Relaxed structures from a DFT study of these cases:
- a single Ru adatom on Ru(0001)
- a 2-atom Ru cluster on Ru(0001)
- a 3-atom Ru cluster on Ru(0001)
- a 4-atom Ru cluster on Ru(0001)
- a 5-atom Ru cluster on Ru(0001)
- a 6-atom Ru cluster on Ru(0001)

They can include metastable forms and reference structures, such as a clean host or a free molecule. Learned potentials proposed many of the starting structures, and made any amorphous part.

A slab (Ru68), relaxed in RPBE with the first 32 atoms held:
68
Lattice="10.9376 0 0 5.4688 9.4723 0 0 0 25.2491" pbc="T T F"
Ru 0 0 2.028
Ru 2.735 0 2.028
Ru 5.469 0 2.028
Ru 8.203 0 2.028
Ru 1.367 2.368 2.028
Ru 4.102 2.368 2.028
Ru 6.837 2.368 2.028
Ru 9.57 2.368 2.028
Ru 2.735 4.737 2.028
Ru 5.469 4.737 2.028
Ru 8.203 4.737 2.028
Ru 10.937 4.737 2.028
Ru 4.102 7.104 2.028
Ru 6.836 7.104 2.028
Ru 9.57 7.104 2.028
Ru 12.305 7.104 2.028
Ru 2.735 1.579 4.185
Ru 5.469 1.579 4.185
Ru 8.203 1.579 4.185
Ru 10.937 1.579 4.185
Ru 4.102 3.947 4.185
Ru 6.836 3.947 4.185
Ru 9.57 3.947 4.185
Ru 12.305 3.947 4.185
Ru 5.469 6.315 4.185
Ru 8.203 6.315 4.185
Ru 10.937 6.315 4.185
Ru 13.672 6.315 4.185
Ru 6.837 8.683 4.185
Ru 9.57 8.683 4.185
Ru 12.305 8.683 4.185
Ru 15.039 8.683 4.185
Ru 0.02 0.004 6.305
Ru 2.736 0.004 6.334
Ru 5.466 0.004 6.334
Ru 8.183 0.005 6.306
Ru 1.376 2.372 6.336
Ru 6.827 2.372 6.336
Ru 9.57 2.373 6.316
Ru 2.743 4.742 6.345
Ru 5.459 4.742 6.345
Ru 8.208 4.729 6.335
Ru 10.932 4.729 6.335
Ru 4.101 7.086 6.316
Ru 6.834 7.096 6.33
Ru 9.57 7.107 6.334
Ru 12.306 7.096 6.33
Ru 4.101 2.365 6.352
Ru 2.717 1.582 8.427
Ru 5.486 1.582 8.427
Ru 4.101 3.943 8.436
Ru 6.837 3.972 8.428
Ru 12.303 3.972 8.428
Ru 8.189 6.311 8.415
Ru 10.951 6.31 8.415
Ru 9.57 8.683 8.414
Ru 15.039 8.676 8.39
Ru 8.13 1.596 8.494
Ru 11.011 1.595 8.494
Ru 9.57 3.92 8.466
Ru 5.527 6.289 8.501
Ru 13.613 6.288 8.501
Ru 6.872 8.668 8.475
Ru 12.269 8.668 8.475
Ru 15.037 7.119 10.385
Ru 13.748 9.415 10.421
Ru 16.33 9.414 10.421
Ru 9.57 2.135 10.466

A slab (Ru68), relaxed in PBEsol with the first 32 atoms held:
68
Lattice="10.7644 0 0 5.3822 9.3222 0 0 0 24.8492" pbc="T T F"
Ru 0 0 1.996
Ru 2.692 0 1.996
Ru 5.382 0 1.996
Ru 8.073 0 1.996
Ru 1.345 2.33 1.996
Ru 4.037 2.33 1.996
Ru 6.728 2.33 1.996
Ru 9.419 2.33 1.996
Ru 2.692 4.662 1.996
Ru 5.382 4.662 1.996
Ru 8.073 4.662 1.996
Ru 10.764 4.662 1.996
Ru 4.037 6.992 1.996
Ru 6.728 6.992 1.996
Ru 9.419 6.992 1.996
Ru 12.11 6.992 1.996
Ru 2.692 1.554 4.119
Ru 5.382 1.554 4.119
Ru 8.073 1.554 4.119
Ru 10.764 1.554 4.119
Ru 4.037 3.884 4.119
Ru 6.728 3.884 4.119
Ru 9.419 3.884 4.119
Ru 12.11 3.884 4.119
Ru 5.382 6.215 4.119
Ru 8.073 6.215 4.119
Ru 10.764 6.215 4.119
Ru 13.456 6.215 4.119
Ru 6.728 8.546 4.119
Ru 9.419 8.546 4.119
Ru 12.11 8.546 4.119
Ru 14.801 8.546 4.119
Ru 0.019 0.004 6.206
Ru 2.694 0.003 6.236
Ru 5.379 0.003 6.236
Ru 8.053 0.005 6.206
Ru 1.355 2.336 6.236
Ru 6.717 2.336 6.236
Ru 9.419 2.336 6.219
Ru 2.699 4.666 6.246
Ru 5.374 4.666 6.246
Ru 8.077 4.654 6.237
Ru 10.76 4.654 6.237
Ru 4.036 6.974 6.217
Ru 6.726 6.983 6.233
Ru 9.418 6.994 6.236
Ru 12.111 6.983 6.233
Ru 4.036 2.327 6.253
Ru 2.676 1.556 8.301
Ru 5.397 1.556 8.301
Ru 4.036 3.882 8.309
Ru 6.728 3.907 8.304
Ru 9.418 3.862 8.344
Ru 12.109 3.907 8.304
Ru 8.063 6.21 8.29
Ru 10.774 6.21 8.29
Ru 6.763 8.528 8.345
Ru 9.418 8.546 8.289
Ru 12.074 8.528 8.346
Ru 14.801 8.542 8.252
Ru 7.998 1.569 8.355
Ru 10.839 1.568 8.356
Ru 5.438 6.191 8.37
Ru 13.399 6.19 8.371
Ru 14.799 7.027 10.223
Ru 9.418 2.115 10.283
Ru 13.531 9.265 10.255
Ru 16.069 9.264 10.256

A slab (Ru68), relaxed in RPBE with the first 32 atoms held:
68
Lattice="10.9376 0 0 5.4688 9.4723 0 0 0 25.2491" pbc="T T F"
Ru 0 0 2.028
Ru 2.735 0 2.028
Ru 5.469 0 2.028
Ru 8.203 0 2.028
Ru 1.367 2.368 2.028
Ru 4.102 2.368 2.028
Ru 6.837 2.368 2.028
Ru 9.57 2.368 2.028
Ru 2.735 4.737 2.028
Ru 5.469 4.737 2.028
Ru 8.203 4.737 2.028
Ru 10.937 4.737 2.028
Ru 4.102 7.104 2.028
Ru 6.836 7.104 2.028
Ru 9.57 7.104 2.028
Ru 12.305 7.104 2.028
Ru 2.735 1.579 4.185
Ru 5.469 1.579 4.185
Ru 8.203 1.579 4.185
Ru 10.937 1.579 4.185
Ru 4.102 3.947 4.185
Ru 6.836 3.947 4.185
Ru 9.57 3.947 4.185
Ru 12.305 3.947 4.185
Ru 5.469 6.315 4.185
Ru 8.203 6.315 4.185
Ru 10.937 6.315 4.185
Ru 13.672 6.315 4.185
Ru 6.837 8.683 4.185
Ru 9.57 8.683 4.185
Ru 12.305 8.683 4.185
Ru 15.039 8.683 4.185
Ru 2.737 0.002 6.326
Ru 5.466 0.002 6.326
Ru 8.215 0.001 6.341
Ru 10.926 0.001 6.341
Ru 9.57 2.348 6.325
Ru 1.367 2.368 6.311
Ru 4.102 2.365 6.326
Ru 6.836 2.368 6.311
Ru 5.476 4.746 6.341
Ru 8.186 4.746 6.325
Ru 10.955 4.746 6.325
Ru 13.665 4.746 6.341
Ru 6.831 7.094 6.341
Ru 9.57 7.104 6.311
Ru 12.31 7.094 6.341
Ru 4.102 7.104 6.358
Ru 2.731 1.581 8.414
Ru 5.473 1.581 8.414
Ru 4.102 3.939 8.408
Ru 9.57 3.947 8.412
Ru 5.477 6.31 8.443
Ru 13.664 6.31 8.443
Ru 6.843 8.687 8.408
Ru 9.57 8.679 8.414
Ru 12.298 8.687 8.408
Ru 15.039 8.693 8.443
Ru 8.124 1.527 8.494
Ru 11.017 1.527 8.494
Ru 6.752 3.905 8.494
Ru 12.389 3.905 8.494
Ru 8.198 6.409 8.494
Ru 10.943 6.409 8.494
Ru 9.571 2.296 10.32
Ru 8.14 4.773 10.32
Ru 11.001 4.772 10.32
Ru 9.57 3.947 12.073

A slab (Ru68), relaxed in PBEsol with the first 32 atoms held:
68
Lattice="10.7644 0 0 5.3822 9.3222 0 0 0 24.8492" pbc="T T F"
Ru 0 0 1.996
Ru 2.692 0 1.996
Ru 5.382 0 1.996
Ru 8.073 0 1.996
Ru 1.345 2.33 1.996
Ru 4.037 2.33 1.996
Ru 6.728 2.33 1.996
Ru 9.419 2.33 1.996
Ru 2.692 4.662 1.996
Ru 5.382 4.662 1.996
Ru 8.073 4.662 1.996
Ru 10.764 4.662 1.996
Ru 4.037 6.992 1.996
Ru 6.728 6.992 1.996
Ru 9.419 6.992 1.996
Ru 12.11 6.992 1.996
Ru 2.692 1.554 4.119
Ru 5.382 1.554 4.119
Ru 8.073 1.554 4.119
Ru 10.764 1.554 4.119
Ru 4.037 3.884 4.119
Ru 6.728 3.884 4.119
Ru 9.419 3.884 4.119
Ru 12.11 3.884 4.119
Ru 5.382 6.215 4.119
Ru 8.073 6.215 4.119
Ru 10.764 6.215 4.119
Ru 13.456 6.215 4.119
Ru 6.728 8.546 4.119
Ru 9.419 8.546 4.119
Ru 12.11 8.546 4.119
Ru 14.801 8.546 4.119
Ru 2.694 0.002 6.228
Ru 5.38 0.002 6.227
Ru 8.084 0.001 6.242
Ru 10.754 0.001 6.242
Ru 1.346 2.33 6.214
Ru 4.037 2.328 6.228
Ru 6.727 2.33 6.214
Ru 9.419 2.312 6.226
Ru 5.388 4.67 6.242
Ru 8.057 4.671 6.226
Ru 10.781 4.671 6.225
Ru 13.45 4.67 6.242
Ru 6.723 6.982 6.242
Ru 9.419 6.992 6.214
Ru 12.115 6.982 6.242
Ru 4.037 6.992 6.26
Ru 2.69 1.555 8.287
Ru 5.383 1.555 8.287
Ru 4.037 3.878 8.284
Ru 9.419 3.884 8.278
Ru 5.391 6.21 8.316
Ru 13.446 6.21 8.316
Ru 6.733 8.549 8.284
Ru 9.419 8.544 8.287
Ru 12.104 8.549 8.284
Ru 14.801 8.556 8.317
Ru 7.996 1.506 8.36
Ru 10.842 1.506 8.36
Ru 6.647 3.841 8.36
Ru 12.191 3.841 8.36
Ru 8.07 6.306 8.36
Ru 10.768 6.306 8.36
Ru 9.419 2.264 10.162
Ru 8.015 4.695 10.162
Ru 10.823 4.695 10.162
Ru 9.419 3.884 11.885

A slab (Ru69, net moment 3.2 μB), relaxed in r2SCAN+rVV10 with the first 32 atoms held:
69
Lattice="10.7864 0 0 5.3932 9.3413 0 0 0 24.9" pbc="T T F"
Ru 0 0 2
Ru 2.697 0 2
Ru 5.393 0 2
Ru 8.09 0 2
Ru 1.348 2.335 2
Ru 4.045 2.335 2
Ru 6.742 2.335 2
Ru 9.438 2.335 2
Ru 2.697 4.671 2
Ru 5.393 4.671 2
Ru 8.09 4.671 2
Ru 10.786 4.671 2
Ru 4.045 7.006 2
Ru 6.742 7.006 2
Ru 9.438 7.006 2
Ru 12.135 7.006 2
Ru 2.697 1.557 4.127
Ru 5.393 1.557 4.127
Ru 8.09 1.557 4.127
Ru 10.786 1.557 4.127
Ru 4.045 3.892 4.127
Ru 6.742 3.892 4.127
Ru 9.438 3.892 4.127
Ru 12.135 3.892 4.127
Ru 5.393 6.228 4.127
Ru 8.09 6.228 4.127
Ru 10.786 6.228 4.127
Ru 13.483 6.228 4.127
Ru 6.742 8.563 4.127
Ru 9.438 8.563 4.127
Ru 12.135 8.563 4.127
Ru 14.831 8.563 4.127
Ru 2.695 0.001 6.245
Ru 5.398 0.004 6.245
Ru 1.365 2.342 6.225
Ru 6.734 2.338 6.241
Ru 9.423 2.344 6.22
Ru 2.704 4.67 6.249
Ru 8.084 4.676 6.241
Ru 10.791 4.674 6.238
Ru 4.05 7 6.249
Ru 9.438 7 6.245
Ru 12.135 7.006 6.24
Ru 5.396 9.324 6.225
Ru 13.482 9.336 6.238
Ru 4.04 2.34 6.252
Ru 5.399 4.668 6.261
Ru 6.734 7.008 6.251
Ru 5.379 1.551 8.31
Ru 10.79 1.556 8.323
Ru 4.041 3.897 8.316
Ru 6.758 3.883 8.308
Ru 5.387 6.228 8.316
Ru 8.088 6.243 8.309
Ru 13.472 6.235 8.318
Ru 9.449 8.557 8.305
Ru 2.716 1.536 8.361
Ru 8.042 1.606 8.387
Ru 9.371 3.909 8.387
Ru 12.211 3.908 8.373
Ru 10.792 6.263 8.353
Ru 12.106 8.54 8.353
Ru 14.856 8.489 8.373
Ru 6.768 8.556 8.361
Ru 8.221 0.064 10.311
Ru 10.738 0.063 10.331
Ru 9.512 2.293 10.327
Ru 12.057 2.344 10.332
Ru 10.796 4.523 10.311

A slab (Ru69, net moment 3.6 μB), relaxed in r2SCAN+rVV10 with the first 32 atoms held:
69
Lattice="10.7864 0 0 5.3932 9.3413 0 0 0 24.9" pbc="T T F"
Ru 0 0 2
Ru 2.697 0 2
Ru 5.393 0 2
Ru 8.09 0 2
Ru 1.348 2.335 2
Ru 4.045 2.335 2
Ru 6.742 2.335 2
Ru 9.438 2.335 2
Ru 2.697 4.671 2
Ru 5.393 4.671 2
Ru 8.09 4.671 2
Ru 10.786 4.671 2
Ru 4.045 7.006 2
Ru 6.742 7.006 2
Ru 9.438 7.006 2
Ru 12.135 7.006 2
Ru 2.697 1.557 4.127
Ru 5.393 1.557 4.127
Ru 8.09 1.557 4.127
Ru 10.786 1.557 4.127
Ru 4.045 3.892 4.127
Ru 6.742 3.892 4.127
Ru 9.438 3.892 4.127
Ru 12.135 3.892 4.127
Ru 5.393 6.228 4.127
Ru 8.09 6.228 4.127
Ru 10.786 6.228 4.127
Ru 13.483 6.228 4.127
Ru 6.742 8.563 4.127
Ru 9.438 8.563 4.127
Ru 12.135 8.563 4.127
Ru 14.831 8.563 4.127
Ru 4.061 2.326 6.198
Ru 6.748 2.335 6.244
Ru 12.104 2.351 6.213
Ru 5.417 4.677 6.235
Ru 8.085 4.67 6.243
Ru 13.454 4.689 6.213
Ru 9.436 7.01 6.243
Ru 8.096 9.317 6.235
Ru 10.79 9.335 6.244
Ru 0.008 0.006 6.258
Ru 9.446 2.333 6.255
Ru 10.784 4.672 6.25
Ru 4.044 6.996 6.259
Ru 6.75 7.001 6.268
Ru 12.14 7 6.255
Ru 13.485 9.34 6.264
Ru 2.746 1.507 8.27
Ru 8.117 1.554 8.315
Ru 4.113 3.874 8.271
Ru 9.44 3.892 8.313
Ru 12.101 3.912 8.345
Ru 5.401 6.232 8.322
Ru 8.092 6.226 8.314
Ru 10.788 6.226 8.313
Ru 12.151 8.541 8.315
Ru 6.742 8.554 8.323
Ru 14.838 8.559 8.319
Ru 10.761 1.538 8.381
Ru 5.39 1.558 8.409
Ru 6.731 3.873 8.367
Ru 13.487 6.258 8.381
Ru 9.449 8.582 8.367
Ru 1.62 2.324 10.318
Ru 2.841 4.441 10.319
Ru 3.772 1.101 10.445
Ru 4.976 3.188 10.445
Ru 3.213 2.815 12.204

A slab (Ru69), relaxed in RPBE with the first 32 atoms held:
69
Lattice="10.9376 0 0 5.4688 9.4723 0 0 0 25.2491" pbc="T T F"
Ru 0 0 2.028
Ru 2.735 0 2.028
Ru 5.469 0 2.028
Ru 8.203 0 2.028
Ru 1.367 2.368 2.028
Ru 4.102 2.368 2.028
Ru 6.837 2.368 2.028
Ru 9.57 2.368 2.028
Ru 2.735 4.737 2.028
Ru 5.469 4.737 2.028
Ru 8.203 4.737 2.028
Ru 10.937 4.737 2.028
Ru 4.102 7.104 2.028
Ru 6.836 7.104 2.028
Ru 9.57 7.104 2.028
Ru 12.305 7.104 2.028
Ru 2.735 1.579 4.185
Ru 5.469 1.579 4.185
Ru 8.203 1.579 4.185
Ru 10.937 1.579 4.185
Ru 4.102 3.947 4.185
Ru 6.836 3.947 4.185
Ru 9.57 3.947 4.185
Ru 12.305 3.947 4.185
Ru 5.469 6.315 4.185
Ru 8.203 6.315 4.185
Ru 10.937 6.315 4.185
Ru 13.672 6.315 4.185
Ru 6.837 8.683 4.185
Ru 9.57 8.683 4.185
Ru 12.305 8.683 4.185
Ru 15.039 8.683 4.185
Ru 2.734 0.001 6.334
Ru 5.475 0.002 6.333
Ru 1.384 2.374 6.311
Ru 4.095 2.373 6.336
Ru 6.828 2.37 6.329
Ru 9.554 2.377 6.311
Ru 2.742 4.734 6.335
Ru 5.474 4.733 6.348
Ru 8.197 4.743 6.329
Ru 10.942 4.74 6.324
Ru 4.108 7.099 6.336
Ru 6.829 7.107 6.335
Ru 9.572 7.099 6.333
Ru 12.304 7.104 6.329
Ru 5.472 9.455 6.311
Ru 13.671 9.467 6.324
Ru 5.45 1.575 8.42
Ru 10.943 1.576 8.435
Ru 6.857 3.935 8.415
Ru 4.096 3.952 8.424
Ru 5.462 6.317 8.425
Ru 8.197 6.333 8.42
Ru 13.658 6.323 8.427
Ru 9.587 8.674 8.417
Ru 2.755 1.558 8.479
Ru 8.15 1.636 8.505
Ru 9.495 3.965 8.505
Ru 12.388 3.959 8.494
Ru 10.946 6.336 8.471
Ru 15.071 8.604 8.494
Ru 6.864 8.676 8.479
Ru 12.291 8.665 8.471
Ru 8.348 0.073 10.442
Ru 10.947 4.573 10.442
Ru 10.895 0.066 10.466
Ru 9.648 2.324 10.465
Ru 12.227 2.371 10.466

A slab (Ru69), relaxed in PBEsol with the first 32 atoms held:
69
Lattice="10.7644 0 0 5.3822 9.3222 0 0 0 24.8492" pbc="T T F"
Ru 0 0 1.996
Ru 2.692 0 1.996
Ru 5.382 0 1.996
Ru 8.073 0 1.996
Ru 1.345 2.33 1.996
Ru 4.037 2.33 1.996
Ru 6.728 2.33 1.996
Ru 9.419 2.33 1.996
Ru 2.692 4.662 1.996
Ru 5.382 4.662 1.996
Ru 8.073 4.662 1.996
Ru 10.764 4.662 1.996
Ru 4.037 6.992 1.996
Ru 6.728 6.992 1.996
Ru 9.419 6.992 1.996
Ru 12.11 6.992 1.996
Ru 2.692 1.554 4.119
Ru 5.382 1.554 4.119
Ru 8.073 1.554 4.119
Ru 10.764 1.554 4.119
Ru 4.037 3.884 4.119
Ru 6.728 3.884 4.119
Ru 9.419 3.884 4.119
Ru 12.11 3.884 4.119
Ru 5.382 6.215 4.119
Ru 8.073 6.215 4.119
Ru 10.764 6.215 4.119
Ru 13.456 6.215 4.119
Ru 6.728 8.546 4.119
Ru 9.419 8.546 4.119
Ru 12.11 8.546 4.119
Ru 14.801 8.546 4.119
Ru 2.691 0 6.237
Ru 5.388 0.002 6.235
Ru 1.362 2.336 6.213
Ru 4.032 2.334 6.238
Ru 6.718 2.333 6.231
Ru 9.404 2.339 6.21
Ru 2.699 4.66 6.237
Ru 5.388 4.658 6.25
Ru 8.067 4.669 6.23
Ru 10.769 4.665 6.227
Ru 4.042 6.986 6.237
Ru 6.722 6.994 6.238
Ru 9.421 6.987 6.236
Ru 12.11 6.992 6.232
Ru 5.385 9.306 6.213
Ru 13.454 9.317 6.228
Ru 2.712 1.532 8.35
Ru 5.366 1.549 8.297
Ru 10.768 1.552 8.299
Ru 4.033 3.889 8.299
Ru 6.745 3.875 8.29
Ru 5.377 6.216 8.299
Ru 8.069 6.232 8.297
Ru 10.772 6.24 8.345
Ru 13.444 6.222 8.305
Ru 6.757 8.538 8.35
Ru 9.434 8.538 8.293
Ru 12.092 8.526 8.345
Ru 8.022 1.608 8.368
Ru 9.346 3.902 8.368
Ru 12.19 3.896 8.356
Ru 14.831 8.47 8.356
Ru 8.216 0.071 10.272
Ru 10.723 0.069 10.298
Ru 9.492 2.289 10.299
Ru 12.031 2.331 10.298
Ru 10.775 4.501 10.272

A slab (Ru69, net moment 1 μB), relaxed in RPBE with the first 32 atoms held:
69
Lattice="10.9376 0 0 5.4688 9.4723 0 0 0 25.2491" pbc="T T F"
Ru 0 0 2.028
Ru 2.735 0 2.028
Ru 5.469 0 2.028
Ru 8.203 0 2.028
Ru 1.367 2.368 2.028
Ru 4.102 2.368 2.028
Ru 6.837 2.368 2.028
Ru 9.57 2.368 2.028
Ru 2.735 4.737 2.028
Ru 5.469 4.737 2.028
Ru 8.203 4.737 2.028
Ru 10.937 4.737 2.028
Ru 4.102 7.104 2.028
Ru 6.836 7.104 2.028
Ru 9.57 7.104 2.028
Ru 12.305 7.104 2.028
Ru 2.735 1.579 4.185
Ru 5.469 1.579 4.185
Ru 8.203 1.579 4.185
Ru 10.937 1.579 4.185
Ru 4.102 3.947 4.185
Ru 6.836 3.947 4.185
Ru 9.57 3.947 4.185
Ru 12.305 3.947 4.185
Ru 5.469 6.315 4.185
Ru 8.203 6.315 4.185
Ru 10.937 6.315 4.185
Ru 13.672 6.315 4.185
Ru 6.837 8.683 4.185
Ru 9.57 8.683 4.185
Ru 12.305 8.683 4.185
Ru 15.039 8.683 4.185
Ru 0.007 0.008 6.345
Ru 4.118 2.359 6.288
Ru 6.843 2.366 6.333
Ru 9.578 2.366 6.344
Ru 12.274 2.385 6.298
Ru 5.497 4.742 6.317
Ru 8.197 4.736 6.332
Ru 10.937 4.736 6.34
Ru 13.642 4.755 6.298
Ru 4.098 7.094 6.345
Ru 9.568 7.11 6.332
Ru 12.31 7.099 6.344
Ru 8.212 9.445 6.317
Ru 10.943 9.467 6.333
Ru 6.845 7.099 6.353
Ru 13.675 9.471 6.352
Ru 2.777 1.521 8.379
Ru 8.232 1.575 8.428
Ru 4.173 3.939 8.379
Ru 9.57 3.946 8.423
Ru 5.477 6.317 8.431
Ru 8.205 6.314 8.426
Ru 10.938 6.316 8.423
Ru 6.838 8.675 8.431
Ru 12.322 8.66 8.428
Ru 15.048 8.678 8.43
Ru 5.453 1.588 8.523
Ru 10.917 1.562 8.497
Ru 6.826 3.926 8.481
Ru 12.278 3.962 8.464
Ru 13.676 6.341 8.497
Ru 9.584 8.702 8.481
Ru 1.662 2.365 10.471
Ru 2.884 4.482 10.471
Ru 3.802 1.142 10.593
Ru 5.013 3.241 10.593
Ru 3.273 2.847 12.381

A slab (Ru69), relaxed in PBEsol with the first 32 atoms held:
69
Lattice="10.7644 0 0 5.3822 9.3222 0 0 0 24.8492" pbc="T T F"
Ru 0 0 1.996
Ru 2.692 0 1.996
Ru 5.382 0 1.996
Ru 8.073 0 1.996
Ru 1.345 2.33 1.996
Ru 4.037 2.33 1.996
Ru 6.728 2.33 1.996
Ru 9.419 2.33 1.996
Ru 2.692 4.662 1.996
Ru 5.382 4.662 1.996
Ru 8.073 4.662 1.996
Ru 10.764 4.662 1.996
Ru 4.037 6.992 1.996
Ru 6.728 6.992 1.996
Ru 9.419 6.992 1.996
Ru 12.11 6.992 1.996
Ru 2.692 1.554 4.119
Ru 5.382 1.554 4.119
Ru 8.073 1.554 4.119
Ru 10.764 1.554 4.119
Ru 4.037 3.884 4.119
Ru 6.728 3.884 4.119
Ru 9.419 3.884 4.119
Ru 12.11 3.884 4.119
Ru 5.382 6.215 4.119
Ru 8.073 6.215 4.119
Ru 10.764 6.215 4.119
Ru 13.456 6.215 4.119
Ru 6.728 8.546 4.119
Ru 9.419 8.546 4.119
Ru 12.11 8.546 4.119
Ru 14.801 8.546 4.119
Ru 0.007 0.007 6.248
Ru 4.053 2.321 6.185
Ru 6.737 2.328 6.236
Ru 9.425 2.329 6.246
Ru 12.079 2.347 6.2
Ru 5.41 4.668 6.217
Ru 8.068 4.66 6.234
Ru 10.762 4.663 6.24
Ru 13.426 4.68 6.2
Ru 4.034 6.982 6.248
Ru 9.417 6.997 6.234
Ru 12.114 6.987 6.245
Ru 8.081 9.295 6.217
Ru 10.771 9.315 6.236
Ru 6.736 6.987 6.255
Ru 13.459 9.32 6.253
Ru 2.732 1.505 8.239
Ru 4.099 3.874 8.239
Ru 8.1 1.55 8.304
Ru 9.415 3.884 8.299
Ru 12.084 3.9 8.329
Ru 5.39 6.215 8.309
Ru 8.075 6.214 8.3
Ru 10.763 6.218 8.299
Ru 6.732 8.539 8.309
Ru 12.126 8.524 8.304
Ru 14.811 8.54 8.305
Ru 10.748 1.538 8.369
Ru 5.376 1.557 8.383
Ru 6.72 3.865 8.358
Ru 13.461 6.237 8.369
Ru 9.432 8.562 8.358
Ru 1.638 2.327 10.303
Ru 2.841 4.411 10.303
Ru 3.743 1.121 10.411
Ru 4.938 3.19 10.411
Ru 3.237 2.793 12.173

A slab (Ru70, net moment 3.9 μB), relaxed in r2SCAN+rVV10 with the first 32 atoms held:
70
Lattice="10.7864 0 0 5.3932 9.3413 0 0 0 24.9" pbc="T T F"
Ru 0 0 2
Ru 2.697 0 2
Ru 5.393 0 2
Ru 8.09 0 2
Ru 1.348 2.335 2
Ru 4.045 2.335 2
Ru 6.742 2.335 2
Ru 9.438 2.335 2
Ru 2.697 4.671 2
Ru 5.393 4.671 2
Ru 8.09 4.671 2
Ru 10.786 4.671 2
Ru 4.045 7.006 2
Ru 6.742 7.006 2
Ru 9.438 7.006 2
Ru 12.135 7.006 2
Ru 2.697 1.557 4.127
Ru 5.393 1.557 4.127
Ru 8.09 1.557 4.127
Ru 10.786 1.557 4.127
Ru 4.045 3.892 4.127
Ru 6.742 3.892 4.127
Ru 9.438 3.892 4.127
Ru 12.135 3.892 4.127
Ru 5.393 6.228 4.127
Ru 8.09 6.228 4.127
Ru 10.786 6.228 4.127
Ru 13.483 6.228 4.127
Ru 6.742 8.563 4.127
Ru 9.438 8.563 4.127
Ru 12.135 8.563 4.127
Ru 14.831 8.563 4.127
Ru 5.394 -0.001 6.244
Ru 4.042 2.334 6.242
Ru 6.745 2.334 6.242
Ru 9.444 2.332 6.247
Ru 12.13 2.332 6.246
Ru 10.787 4.65 6.222
Ru 2.696 4.672 6.244
Ru 5.394 4.675 6.242
Ru 8.091 4.672 6.244
Ru 6.741 7.013 6.246
Ru 9.42 7.017 6.222
Ru 12.153 7.017 6.222
Ru 14.832 7.013 6.247
Ru 8.084 9.339 6.247
Ru 13.49 9.339 6.247
Ru 0 0 6.263
Ru 2.703 1.561 8.315
Ru 5.394 1.608 8.349
Ru 8.084 1.561 8.315
Ru 10.787 1.565 8.31
Ru 4.09 3.867 8.349
Ru 6.698 3.867 8.35
Ru 5.394 6.221 8.315
Ru 10.787 6.228 8.326
Ru 6.748 8.56 8.31
Ru 14.825 8.559 8.31
Ru 9.455 3.832 8.389
Ru 12.119 3.831 8.389
Ru 8.046 6.273 8.389
Ru 13.528 6.272 8.389
Ru 9.377 8.58 8.389
Ru 12.196 8.58 8.389
Ru 8.206 4.737 10.325
Ru 13.368 4.738 10.325
Ru 10.788 4.752 10.339
Ru 9.509 6.966 10.339
Ru 12.065 6.966 10.339
Ru 10.787 9.209 10.325

A slab (Ru70, net moment 0.4 μB), relaxed in r2SCAN+rVV10 with the first 32 atoms held:
70
Lattice="10.7864 0 0 5.3932 9.3413 0 0 0 24.9" pbc="T T F"
Ru 0 0 2
Ru 2.697 0 2
Ru 5.393 0 2
Ru 8.09 0 2
Ru 1.348 2.335 2
Ru 4.045 2.335 2
Ru 6.742 2.335 2
Ru 9.438 2.335 2
Ru 2.697 4.671 2
Ru 5.393 4.671 2
Ru 8.09 4.671 2
Ru 10.786 4.671 2
Ru 4.045 7.006 2
Ru 6.742 7.006 2
Ru 9.438 7.006 2
Ru 12.135 7.006 2
Ru 2.697 1.557 4.127
Ru 5.393 1.557 4.127
Ru 8.09 1.557 4.127
Ru 10.786 1.557 4.127
Ru 4.045 3.892 4.127
Ru 6.742 3.892 4.127
Ru 9.438 3.892 4.127
Ru 12.135 3.892 4.127
Ru 5.393 6.228 4.127
Ru 8.09 6.228 4.127
Ru 10.786 6.228 4.127
Ru 13.483 6.228 4.127
Ru 6.742 8.563 4.127
Ru 9.438 8.563 4.127
Ru 12.135 8.563 4.127
Ru 14.831 8.563 4.127
Ru 5.399 0.003 6.224
Ru 1.363 2.346 6.236
Ru 9.441 2.337 6.236
Ru 8.081 4.681 6.211
Ru 10.803 4.678 6.236
Ru 5.399 9.328 6.21
Ru 8.081 0 6.256
Ru 4.051 2.343 6.251
Ru 6.737 2.329 6.255
Ru 5.381 4.667 6.251
Ru 13.478 4.667 6.263
Ru 6.745 7.008 6.251
Ru 9.426 6.999 6.251
Ru 12.144 7.008 6.251
Ru 14.822 6.997 6.252
Ru 8.078 9.335 6.25
Ru 2.716 1.549 8.305
Ru 10.866 1.555 8.311
Ru 4.058 3.889 8.322
Ru 6.697 3.921 8.342
Ru 12.1 3.872 8.32
Ru 9.478 3.962 8.314
Ru 5.406 6.235 8.314
Ru 10.789 6.25 8.304
Ru 13.487 6.24 8.322
Ru 14.836 8.513 8.337
Ru 9.418 8.552 8.308
Ru 5.332 1.513 8.362
Ru 8.12 1.576 8.431
Ru 8.078 6.216 8.371
Ru 12.067 8.531 8.363
Ru 6.725 8.558 8.372
Ru 6.614 2.343 10.307
Ru 9.795 2.54 10.278
Ru 13.427 9.233 10.309
Ru 10.478 0.164 10.409
Ru 8.08 4.326 10.41
Ru 8.277 1.668 11.875
